Relaxed surfaces of Ga3Ge7Hf6Te2 (I-4m2)

Miller indices refer to the conventional cell with roughly a = 3.8 Å, c = 47.5 Å. A slab's termination, or an adsorbate's site, needn't be the most stable one. Unless it was free, the lattice is the bulk crystal's, which may come from another functional.

A (001) slab (3 Ga, 7 Ge, 6 Hf and 2 Te atoms), relaxed in r2SCAN+rVV10:
18
Lattice="3.7804 0 0 0 3.7804 0 0 0 36.3554" pbc="T T F"
Te 0 0 7.349
Hf 1.89 1.89 8.621
Ga 1.89 0 10.751
Ge 0 1.89 10.774
Hf 0 0 12.979
Ge 1.89 1.89 13.56
Ge 1.89 0 15.402
Hf 0 1.89 15.994
Ge 0 0 18.178
Ga 1.89 1.89 18.178
Hf 1.89 0 20.361
Ge 0 1.89 20.953
Ge 1.89 1.89 22.796
Hf 0 0 23.377
Ge 1.89 0 25.582
Ga 0 1.89 25.605
Hf 1.89 1.89 27.734
Te 0 0 29.006

A (112) slab (12 Ga, 28 Ge, 24 Hf and 8 Te atoms), relaxed in r2SCAN+rVV10:
72
Lattice="5.3462 0 0 0 23.6381 0 0 0 25.3829" pbc="T T F"
Te 5.273 13.223 7.054
Ge 4.041 2.766 7.638
Hf 2.598 14.002 7.819
Hf 1.373 2.199 7.968
Ge 2.675 19.009 8.023
Hf 0.011 18.418 8.321
Ge 1.34 7.041 8.583
Ga 3.983 7.063 8.587
Ge 0.112 23.404 8.674
Ga 2.737 23.392 8.757
Ge 2.702 4.527 8.934
Ge 1.326 16.05 8.982
Ga 4.023 16.018 9.047
Ge 4.018 20.777 9.277
Hf 0.023 4.771 9.425
Te 5.264 10.033 9.633
Hf 1.358 21.026 9.757
Hf 2.587 9.059 10.05
Te 2.606 12.296 9.978
Hf 5.287 13.612 10.094
Hf 4.024 1.775 10.34
Ge 1.37 2.331 10.556
Hf 2.687 18.004 10.735
Ge 0 18.618 10.895
Ga 1.314 6.848 11.138
Ge 3.981 6.852 11.152
Ga 0.036 23.085 11.312
Ge 2.682 23.092 11.376
Ga 1.343 15.558 11.597
Ge 4.006 15.608 11.627
Ge 0.015 3.999 11.983
Hf 2.707 4.505 11.982
Ge 1.372 20.23 12.336
Hf 4.029 20.762 12.273
Hf 5.311 8.883 12.527
Te 5.31 12.098 12.612
Te 2.637 10.029 12.771
Hf 2.638 13.244 12.856
Ge 4.045 1.897 13.047
Hf 1.356 1.365 13.109
Hf 0.034 17.622 13.401
Ge 2.688 18.128 13.4
Ge 1.333 6.519 13.755
Ga 4.017 6.569 13.786
Ge 0.009 22.673 14.007
Ga 2.709 22.679 14.07
Ge 1.308 15.274 14.231
Ga 3.987 15.279 14.245
Ge 2.673 3.509 14.488
Hf 0.014 4.122 14.648
Ge 4.043 19.795 14.827
Hf 1.35 20.352 15.043
Hf 2.614 8.515 15.289
Hf 5.26 13.068 15.333
Te 5.279 9.83 15.405
Hf 4.031 1.1 15.626
Te 2.591 12.093 15.75
Hf 2.697 17.356 15.958
Ge 1.345 1.349 16.106
Ga 1.349 6.109 16.336
Ge 3.999 6.077 16.401
Ge 0.029 17.6 16.449
Ga 0.063 22.373 16.625
Ge 2.785 22.36 16.709
Ga 1.31 15.064 16.796
Ge 4.013 15.086 16.8
Hf 2.684 3.708 17.062
Ge 0.002 3.118 17.36
Hf 4.046 19.927 17.415
Hf 5.271 8.124 17.564
Ge 1.368 19.36 17.745
Te 2.6 8.904 18.329

A (116) slab (15 Ga, 35 Ge, 30 Hf and 10 Te atoms), relaxed in r2SCAN+rVV10:
90
Lattice="5.3462 0 0 0 24.8178 0 0 0 27.3778" pbc="T T F"
Te 2.819 10.059 7.407
Ge 5.216 0.818 7.513
Ge 1.38 13.251 7.707
Ga 4.095 13.293 7.759
Ge 3.884 23.555 8.04
Hf 2.543 1.252 8.056
Hf 0.142 10.853 8.156
Hf 1.207 23.127 8.31
Ge 0.139 20.537 8.547
Ga 2.783 20.351 8.606
Ge 3.916 17.528 8.819
Te 2.718 6.411 9.072
Ge 5.341 15.385 9.178
Hf 1.268 17.976 9.264
Hf 0.043 5.467 9.433
Hf 2.657 14.914 9.494
Ge 1.317 3.1 9.676
Ga 3.97 3.068 9.716
Te 0.049 8.645 9.989
Ga 1.409 12.304 10.105
Ge 4.093 12.263 10.143
Ge 2.615 24.755 10.285
Hf 5.267 0.507 10.396
Hf 2.716 9.812 10.449
Hf 3.973 22.147 10.585
Ge 1.292 22.557 10.853
Ga 5.341 19.664 11.112
Ge 2.68 19.613 11.167
Ge 1.291 16.563 11.511
Hf 2.683 4.725 11.739
Hf 3.998 17.154 11.675
Hf 5.338 13.965 11.962
Te 0.017 5.788 12.148
Ge 2.67 14.467 12.148
Ga 1.337 2.28 12.3
Ge 4.021 2.255 12.289
Te 2.696 7.802 12.625
Ge 1.364 11.348 12.562
Ga 4.014 11.319 12.562
Ge 5.315 23.949 12.732
Hf 2.64 24.518 12.942
Hf 0.022 8.894 13.031
Hf 1.327 21.256 13.169
Ge 3.992 21.771 13.321
Ge 0.009 18.771 13.689
Ga 2.673 18.771 13.689
Ge 3.992 15.772 14.057
Hf 1.327 16.287 14.209
Hf 0.022 3.831 14.347
Hf 2.64 13.025 14.436
Ge 5.315 13.594 14.646
Ge 1.364 1.377 14.816
Ga 4.014 1.406 14.816
Te 2.696 4.923 14.753
Ga 1.337 10.445 15.078
Ge 4.021 10.47 15.088
Te 0.017 6.937 15.23
Ge 2.67 23.076 15.23
Hf 5.338 23.578 15.415
Hf 2.683 8 15.639
Hf 3.998 20.389 15.703
Ge 1.291 20.98 15.867
Ge 2.68 17.929 16.21
Ga 5.341 17.878 16.266
Ge 1.292 14.986 16.525
Hf 3.973 15.396 16.793
Hf 2.716 2.913 16.929
Hf 5.267 12.218 16.982
Ge 2.615 12.788 17.093
Ge 4.093 0.462 17.235
Ga 1.409 0.421 17.272
Te 0.049 4.08 17.389
Ge 1.317 9.625 17.702
Ga 3.97 9.657 17.661
Hf 0.043 7.258 17.944
Hf 2.657 22.629 17.884
Hf 1.268 19.566 18.114
Ge 5.341 22.158 18.199
Te 2.718 6.314 18.305
Ge 3.916 20.015 18.559
Ge 0.139 17.005 18.831
Ga 2.783 17.192 18.772
Hf 1.207 14.415 19.068
Hf 0.142 1.872 19.222
Hf 2.543 11.473 19.321
Ge 3.884 13.988 19.338
Ga 4.095 24.25 19.619
Ge 1.38 24.292 19.671
Ge 5.216 11.907 19.864
Te 2.819 2.666 19.971

A (105) slab (18 Ga, 42 Ge, 36 Hf and 12 Te atoms), relaxed in r2SCAN+rVV10 with the first 42 atoms held:
108
Lattice="7.5607 0 0 -1.8902 25.3166 0 0 0 25.5212" pbc="T T F"
Te 1.89 4.966 11.007
Te 5.671 4.966 11.007
Ge 0 15.691 11.248
Ge 3.78 15.691 11.248
Ge 1.89 10.691 11.273
Ge 5.671 10.691 11.273
Ge 1.89 1.219 11.536
Ge 5.671 1.219 11.536
Ge 1.89 21.535 11.562
Ge 5.671 21.535 11.562
Hf 0 12.739 12.097
Hf 3.78 12.739 12.097
Hf 1.89 7.994 12.225
Hf 5.671 7.994 12.225
Hf 0 3.21 12.338
Hf 3.78 3.21 12.338
Ga 1.89 18.26 12.282
Ga 5.671 18.26 12.282
Hf 0 23.782 12.466
Hf 3.78 23.782 12.466
Ga 0 9.975 13.023
Ga 3.78 9.975 13.023
Hf 0 20.286 13.097
Hf 3.78 20.286 13.097
Hf 1.89 15.529 13.22
Hf 5.671 15.529 13.22
Ga 0 0.523 13.294
Ga 3.78 0.523 13.294
Te 0 6.238 13.556
Te 3.78 6.238 13.556
Ge 0 17.555 14.035
Ge 3.78 17.555 14.035
Ge 1.89 22.54 14.004
Ge 5.671 22.54 14.004
Ge 1.89 12.57 14.067
Ge 5.671 12.57 14.067
Te 1.89 3.555 14.514
Te 5.671 3.555 14.514
Ge 1.89 9.28 14.78
Ge 5.671 9.28 14.78
Ge 0 14.28 14.755
Ge 3.78 14.28 14.755
Te 1.889 6.047 7.144
Ge 3.78 16.736 7.627
Ge 1.877 12.168 7.778
Ge 5.683 12.199 7.802
Ge 5.664 2.548 8.045
Ga 3.116 19.172 8.086
Ge 1.897 23.181 8.114
Ge 5.658 23.262 8.118
Ge 1.897 2.414 8.167
Ge 0.209 18.641 8.227
Hf 3.773 14.255 8.617
Hf -0.002 14.159 8.685
Ga 5.618 19.748 8.686
Hf 1.894 9.538 8.814
Hf 0.113 4.511 8.858
Hf 3.663 4.512 8.854
Hf 5.666 9.619 8.862
Hf 0.011 25.083 9.024
Hf 3.763 25.148 8.972
Ga 3.759 11.497 9.418
Ga 0.022 11.477 9.453
Hf -0.015 21.726 9.611
Hf 3.792 21.67 9.553
Hf 1.894 16.934 9.701
Hf 5.667 16.927 9.68
Ga -0.04 1.877 9.773
Ga 3.818 1.875 9.778
Te -0.056 7.627 9.799
Te 3.835 7.625 9.805
Ge 1.902 13.98 10.548
Ge 5.658 13.978 10.544
Ge 1.905 23.883 10.523
Ge 5.652 23.87 10.524
Ge 3.784 18.887 10.604
Ge 0.017 18.996 10.662
Ge 3.776 25.182 14.885
Ge 1.883 20.17 15.035
Ge 5.678 20.175 15.035
Ge -0.001 25.168 15.455
Hf 0.022 11.34 15.617
Hf 3.758 11.344 15.616
Hf -0.092 1.838 15.832
Hf 3.873 1.839 15.835
Hf 5.67 6.335 15.815
Hf 1.89 6.362 15.82
Ga 1.879 16.887 15.817
Ga 5.679 16.884 15.811
Hf 3.781 22.258 15.934
Hf 0.001 22.303 15.964
Ga -0.005 8.462 16.441
Ga 3.784 8.463 16.439
Hf 5.674 14.227 16.632
Hf -0.007 18.895 16.581
Hf 3.788 18.904 16.566
Hf 1.892 14.252 16.692
Ga 5.376 24.389 16.75
Ga 2.169 24.38 16.75
Te 0.018 4.715 17.297
Te 3.762 4.713 17.298
Ge 5.67 10.087 17.27
Ge 1.885 20.749 17.45
Ge 1.886 11.771 17.519
Ge -0.05 16.209 17.485
Ge 3.823 16.229 17.466
Ge 5.678 20.764 17.45
Te 5.671 1.267 18.06

A (118) slab (15 Ga, 35 Ge, 30 Hf and 10 Te atoms), relaxed in r2SCAN+rVV10:
90
Lattice="5.3462 0 0 2.6731 25.8058 0 0 0 26.5531" pbc="T T F"
Te 2.681 9.574 7.441
Ge 2.672 3.088 7.73
Hf 5.35 8.624 7.758
Ge 1.131 6.157 7.874
Ga 3.888 5.958 7.957
Ge 1.256 0.973 8.146
Ge 4.026 20.495 8.24
Hf 3.934 0.538 8.322
Hf 5.341 3.562 8.283
Ge 5.674 23.695 8.333
Ga 3.057 23.256 8.371
Te 5.377 11.825 8.506
Ge 5.452 18.361 8.63
Ge 3.915 15.295 8.843
Hf 6.711 21.01 8.797
Ga 6.638 15.403 8.898
Hf 2.783 17.962 8.883
Hf 2.707 12.705 9.299
Hf 2.616 7.601 9.863
Ga 1.286 5.085 10.318
Ge 5.325 1.932 10.408
Ge 3.958 5.034 10.387
Te 5.308 8.656 10.479
Hf 3.993 25.064 10.505
Hf 2.62 2.504 10.602
Ga 5.376 22.519 10.77
Ge 6.661 25.474 10.79
Ge 6.696 19.383 10.926
Ge 2.708 22.473 10.874
Te 2.638 10.549 11.138
Hf 5.333 16.747 11.124
Hf 4.066 19.948 11.123
Ga 3.994 14.145 11.297
Ge 6.665 14.127 11.301
Ge 2.675 17.143 11.365
Hf 5.302 11.618 11.618
Hf 5.314 6.461 12.471
Ge 2.67 0.87 12.794
Ge 1.312 3.946 12.798
Ga 3.985 3.962 12.813
Te 2.641 7.49 12.826
Hf 5.337 1.394 13.039
Hf 6.692 23.913 12.973
Ge 4.012 24.438 13.19
Ga 2.674 21.375 13.277
Ge 5.348 21.376 13.277
Ge 4.012 18.313 13.363
Hf 2.664 15.551 13.514
Hf 6.692 18.838 13.58
Te 5.314 9.455 13.728
Ga 6.659 12.983 13.74
Ge 3.985 13 13.755
Ge 5.343 16.075 13.759
Hf 2.641 10.484 14.082
Hf 2.629 5.327 14.935
Ge 2.675 25.608 15.188
Ga 1.321 2.8 15.256
Ge 3.992 2.819 15.252
Hf 2.66 0.198 15.43
Te 5.311 6.396 15.415
Hf 4.066 22.803 15.429
Ge 6.696 23.368 15.626
Ge 2.709 20.278 15.68
Ge 6.661 17.277 15.763
Ga 5.376 20.232 15.783
Hf 5.293 14.441 15.951
Hf 3.994 17.687 16.048
Te 2.635 8.289 16.074
Ge 2.653 15.013 16.145
Ge 1.285 11.912 16.166
Ga 3.959 11.86 16.235
Hf 5.29 9.345 16.691
Hf 5.381 4.241 17.254
Ga 3.965 1.542 17.655
Ge 1.243 1.65 17.71
Hf 2.783 24.789 17.67
Hf 6.711 21.741 17.756
Ge 5.451 24.388 17.923
Te 2.705 5.12 18.048
Hf 6.608 16.409 18.231
Ge 5.67 19.057 18.22
Ga 3.049 19.488 18.182
Hf 2.668 13.383 18.27
Ge 4.026 22.254 18.312
Ge 3.93 15.972 18.408
Ga 1.215 10.988 18.596
Ge 3.805 10.788 18.68
Hf 2.677 8.321 18.795
Ge 5.346 13.857 18.823
Te 5.354 7.372 19.112

A (114) slab (12 Ga, 28 Ge, 24 Hf and 8 Te atoms), relaxed in r2SCAN+rVV10:
72
Lattice="5.3462 0 0 2.6731 24.0872 0 0 0 25.1239" pbc="T T F"
Ge 2.68 18.549 7.589
Hf 5.372 17.945 7.836
Ge 1.358 2.029 7.895
Te 5.396 9.698 7.976
Hf 4.011 1.344 8.136
Ge 6.617 15.399 8.251
Hf 2.723 8.762 8.415
Ga 4.002 15.458 8.356
Te 2.728 11.963 8.551
Ge 5.437 22.893 8.628
Ga 2.695 22.855 8.718
Ge 3.912 6.334 8.967
Ge 4.003 20.188 9.015
Ga 1.329 6.302 9.159
Hf 5.402 12.94 9.173
Ge 5.351 3.636 9.313
Hf 6.686 20.411 9.516
Hf 2.669 3.869 9.827
Hf 2.653 17.282 10.162
Hf 1.347 0.667 10.403
Ge 5.316 17.882 10.416
Ge 4.032 1.296 10.712
Hf 5.317 8.168 10.742
Ga 6.679 14.799 10.827
Ge 4.016 14.781 10.893
Te 2.655 9.289 11.076
Ga 5.341 22.331 11.213
Ge 2.648 22.336 11.285
Te 5.331 11.258 11.435
Ga 3.985 5.812 11.588
Hf 2.653 12.394 11.636
Ge 1.311 5.785 11.674
Ge 6.691 19.341 12.003
Hf 3.999 19.906 11.974
Ge 2.655 2.776 12.279
Hf 5.347 3.34 12.291
Hf 5.347 16.594 12.833
Ge 2.655 17.158 12.845
Hf 3.999 0.028 13.15
Ge 1.345 0.593 13.121
Ge 6.657 14.149 13.45
Hf 2.653 7.541 13.488
Ga 3.985 14.122 13.536
Te 5.331 8.676 13.689
Ge 5.321 21.685 13.839
Ga 2.668 21.69 13.911
Te 2.655 10.645 14.047
Ge 4.016 5.153 14.231
Ga 1.333 5.135 14.297
Hf 5.317 11.767 14.382
Ge 4.032 18.638 14.411
Ge 5.316 2.053 14.708
Hf 6.693 19.268 14.721
Hf 2.653 2.652 14.962
Hf 2.669 16.065 15.297
Hf 4.013 23.611 15.608
Ge 5.351 16.298 15.811
Hf 5.402 6.994 15.951
Ga 6.675 13.632 15.965
Ge 6.676 23.833 16.109
Ge 3.912 13.6 16.157
Ga 5.368 21.166 16.406
Ge 2.764 21.128 16.496
Te 2.728 7.971 16.573
Hf 2.723 11.172 16.709
Ga 4.002 4.476 16.768
Ge 1.271 4.535 16.872
Hf 4.011 18.59 16.988
Te 5.396 10.236 17.148
Ge 6.704 17.905 17.229
Hf 5.372 1.989 17.288
Ge 2.68 1.385 17.535

A (110) slab (12 Ga, 28 Ge, 24 Hf and 8 Te atoms), relaxed in r2SCAN+rVV10 with the first 36 atoms held:
72
Lattice="5.3462 0 0 -2.6731 23.4864 0 0 0 24.3559" pbc="T T F"
Ge 0 0 10.173
Ga 2.673 0 10.173
Ge 2.673 4.613 10.173
Hf 0 5.192 10.173
Hf 2.673 9.545 10.173
Te 0 10.678 10.173
Te 2.673 12.809 10.173
Hf 0 13.941 10.173
Hf 2.673 18.295 10.173
Ge 0 18.874 10.173
Hf 4.01 2.183 11.51
Ge 1.337 2.769 11.51
Ga 1.337 7.41 11.51
Ge 4.01 7.399 11.51
Ge -1.337 16.088 11.51
Ga 1.337 16.077 11.51
Ge 1.337 20.717 11.51
Hf -1.337 21.303 11.51
Ga 0 0 12.846
Ge 2.673 0 12.846
Ge 0 4.613 12.846
Hf 2.673 5.192 12.846
Hf 0 9.545 12.846
Te 2.673 10.678 12.846
Te 0 12.809 12.846
Hf 2.673 13.941 12.846
Hf 0 18.295 12.846
Ge 2.673 18.874 12.846
Hf 1.337 2.183 14.183
Ge 4.01 2.769 14.183
Ge 1.337 7.399 14.183
Ga 4.01 7.41 14.183
Ga -1.337 16.077 14.183
Ge 1.337 16.088 14.183
Ge -1.337 20.717 14.183
Hf 1.337 21.303 14.183
Te 2.688 10.535 7.15
Te -0.015 12.951 7.15
Ge -0.014 4.507 7.358
Ge 2.687 18.979 7.358
Ga 0 0 7.608
Ge 2.673 0 7.637
Hf 2.646 5.091 7.678
Hf 0.026 9.596 7.701
Hf 2.647 13.891 7.701
Hf 0.027 18.396 7.678
Ge 3.996 2.633 8.452
Ge -1.323 20.853 8.452
Ge 1.34 7.387 8.66
Ge 1.333 16.099 8.66
Hf 1.319 2.232 8.84
Ga 3.997 7.395 8.799
Ga -1.323 16.092 8.799
Hf 1.354 21.254 8.84
Hf -0.007 5.082 15.493
Hf 2.731 9.533 15.465
Hf -0.058 13.953 15.465
Hf 2.68 18.404 15.493
Ge 0 0 15.73
Ga 2.673 0 15.675
Te 0.03 10.633 15.817
Te 2.643 12.854 15.817
Ge 2.67 4.748 15.957
Ge 0.003 18.738 15.957
Hf 4.035 2.294 16.696
Ga 1.449 7.207 16.745
Ge 4.107 7.338 16.697
Ge -1.434 16.149 16.697
Ga 1.224 16.28 16.745
Hf -1.362 21.192 16.696
Ge 1.35 2.792 17.01
Ge 1.323 20.694 17.01

A (103) slab (9 Ga, 21 Ge, 18 Hf and 6 Te atoms), relaxed in r2SCAN+rVV10 with the first 21 atoms held:
54
Lattice="3.7804 0 0 -1.8902 24.1613 0 0 0 27.0059" pbc="T T F"
Hf 0 23.622 11.586
Te 1.89 8.161 11.742
Hf 0 16.009 11.693
Ge 0 1.822 12.156
Hf 1.89 18.934 12.399
Hf 1.89 11.334 12.508
Ge 1.89 4.53 12.81
Ge 0 21.056 12.911
Ga 0 13.41 13.01
Hf 0 6.617 13.314
Ge 1.89 23.748 13.561
Ge 1.89 16.129 13.666
Hf 1.89 1.941 14.13
Te 0 9.789 14.08
Ge 0 17.92 14.099
Ga 0 4.097 14.65
Ga 1.89 20.612 14.749
Ge 1.89 12.977 14.85
Hf 0 22.735 15.261
Te 1.89 7.274 15.417
Hf 0 15.122 15.368
Ge 1.89 14.801 7.607
Te 1.89 9.149 7.817
Hf 0 16.897 8.148
Hf 1.89 19.718 8.776
Hf 1.89 12.219 8.9
Ge 1.89 5.378 9.211
Ge 0 21.765 9.228
Ga 0 14.269 9.273
Hf 0 7.661 9.536
Ge 0 0.797 9.884
Ge 1.89 17.015 10.027
Hf 1.89 2.819 10.442
Te 0 10.649 10.389
Ge 0 18.894 10.456
Ga 0 4.986 10.929
Ga 1.89 21.526 10.993
Ge 1.89 13.864 11.181
Ge 0 0.967 15.837
Hf 1.89 17.956 16.069
Hf 1.89 10.184 16.332
Ge 1.89 3.699 16.536
Ga 0 12.443 16.547
Ge 0 20.058 16.649
Hf 0 5.783 16.936
Ge 1.89 22.876 17.156
Ge 1.89 15.232 17.524
Hf 1.89 1.024 17.79
Ge 0 16.873 17.914
Te 0 8.722 18.036
Ga 0 3.342 18.321
Ga 1.89 19.797 18.453
Hf 0 21.956 18.813
Ge 1.89 23.86 19.46

A (101) slab (9 Ga, 21 Ge, 18 Hf and 6 Te atoms), relaxed in r2SCAN+rVV10 with the first 20 atoms held:
54
Lattice="3.7804 0 0 -1.8902 23.5624 0 0 0 26.0415" pbc="T T F"
Te 0 12.464 11.005
Ge 1.89 15.733 11.268
Hf 0 17.933 11.445
Hf 1.89 20.931 11.687
Ge 0 23.107 11.862
Ge 0 2.306 12.084
Hf 1.89 4.72 12.278
Ga 0 6.931 12.456
Te 1.89 10.188 12.718
Hf 1.89 13.442 12.98
Ga 0 15.57 13.151
Ge 1.89 18.358 13.376
Ge 0 20.195 13.524
Ga 1.89 22.956 13.746
Hf 1.89 1.57 13.921
Ge 0 3.991 14.116
Ge 1.89 6.768 14.339
Hf 0 8.908 14.511
Te 0 12.161 14.773
Ge 1.89 15.429 15.036
Ge 1.89 16.113 7.589
Hf 0 18.269 7.795
Hf 1.89 21.114 7.968
Ge 0 23.195 8.088
Ge 0 2.906 8.262
Hf 1.89 4.89 8.642
Ga 0 7.014 8.721
Te 1.89 10.508 8.685
Hf 1.89 13.773 9.278
Ga 0 15.847 9.317
Ge 1.89 18.661 9.641
Ge 0 20.581 9.769
Ga 1.89 23.236 9.882
Hf 1.89 1.853 10.046
Ge 0 4.242 10.412
Ge 1.89 7.172 10.505
Hf 0 9.355 10.603
Hf 0 17.642 15.212
Hf 1.89 20.53 15.46
Ge 0 22.694 15.7
Ge 0 2.001 15.783
Hf 1.89 4.393 16.153
Ga 0 6.647 16.238
Te 1.89 9.959 16.462
Ga 0 15.199 16.802
Hf 1.89 12.935 16.931
Ge 1.89 18.063 17.333
Ge 0 19.752 17.45
Ga 1.89 22.72 17.519
Hf 1.89 1.331 17.557
Ge 0 3.309 17.936
Ge 1.89 6.612 18.033
Hf 0 8.655 18.076
Te 0 11.743 18.83

A (102) slab (18 Ga, 42 Ge, 36 Hf and 12 Te atoms), relaxed in r2SCAN+rVV10 with the first 46 atoms held:
108
Lattice="3.7804 0 0 0 47.5774 0 0 0 28.1057" pbc="T T F"
Ge 1.89 6.103 11.718
Ge 1.89 17.733 11.675
Ga 1.89 29.903 11.719
Ge 0 19.553 11.968
Hf 0 8.222 12.059
Hf 0 43.92 12.061
Te 0 33.129 12.239
Ga 1.89 22.287 12.408
Ge 1.89 46.076 12.408
Te 0 11.444 12.577
Ge 0 1.232 12.848
Hf 0 24.442 12.755
Hf 0 36.351 12.757
Ge 1.89 14.682 13.098
Ge 1.89 26.841 13.141
Ga 1.89 38.46 13.097
Hf 1.89 3.624 13.233
Hf 0 16.861 13.449
Ge 0 41.221 13.541
Ga 0 5.814 13.586
Ge 0 29.591 13.584
Ge 1.89 43.041 13.834
Hf 1.89 19.831 13.927
Hf 1.89 31.711 13.925
Te 1.89 9.04 14.105
Ge 0 21.986 14.274
Ga 0 45.775 14.274
Te 1.89 34.933 14.444
Hf 1.89 0.353 14.621
Hf 1.89 12.262 14.624
Ge 1.89 24.721 14.714
Ge 0 2.752 15.007
Ga 0 14.37 14.963
Ge 0 38.17 14.965
Hf 0 27.112 15.099
Hf 1.89 40.349 15.315
Ge 1.89 5.502 15.45
Ge 1.89 17.132 15.407
Ga 1.89 29.302 15.452
Ge 0 18.952 15.7
Hf 0 7.621 15.791
Hf 0 43.319 15.793
Te 0 32.528 15.971
Ga 1.89 21.686 16.14
Ge 1.89 45.475 16.14
Te 0 10.844 16.31
Ge 0 39.429 7.614
Hf 1.89 41.562 7.99
Te 0 33.802 8.251
Hf 0 44.381 8.372
Ge 1.89 46.45 8.654
Ge 0 2.121 9.077
Hf 0 36.948 9.094
Ga 1.89 39.023 9.319
Ge 1.89 15.334 9.44
Hf 1.89 4.067 9.618
Hf 0 17.474 9.813
Ga 0 6.193 9.882
Ge 0 41.808 9.864
Ge 0 30.152 9.957
Hf 1.89 32.454 10.084
Ge 1.89 43.719 10.128
Te 1.89 9.426 10.18
Hf 1.89 20.363 10.27
Ga 0 46.356 10.445
Ge 0 22.423 10.599
Te 1.89 35.5 10.697
Hf 1.89 0.942 10.78
Hf 1.89 12.921 10.983
Ge 1.89 25.645 10.953
Ga 0 14.974 11.159
Ge 0 38.766 11.244
Ge 0 3.277 11.328
Hf 0 27.702 11.359
Hf 1.89 40.941 11.617
Hf 0 23.835 16.43
Ge 0 0.665 16.519
Hf 0 35.492 16.658
Ga 1.89 37.747 16.673
Ge 1.89 14.157 16.881
Ge 1.89 26.269 16.867
Hf 1.89 3.003 17.064
Hf 0 16.305 17.193
Ga 0 5.232 17.333
Ge 0 29.047 17.36
Ge 0 40.711 17.436
Hf 1.89 31.156 17.6
Hf 1.89 19.148 17.654
Ge 1.89 42.36 17.693
Te 1.89 8.515 17.824
Ga 0 45.282 17.993
Ge 0 21.282 18.073
Hf 1.89 47.443 18.237
Ge 1.89 24.111 18.332
Hf 1.89 11.448 18.525
Te 1.89 34.17 18.473
Ga 0 13.702 18.57
Ge 0 1.804 18.767
Hf 0 26.472 18.805
Ge 1.89 5.057 19.128
Ga 1.89 28.829 19.168
Hf 0 7.084 19.325
Ge 1.89 16.577 19.339
Ge 0 18.252 19.597
Ga 1.89 21.156 19.897
Hf 0 23.339 20.069
Te 0 10.112 20.321
Ge 1.89 25.28 20.558
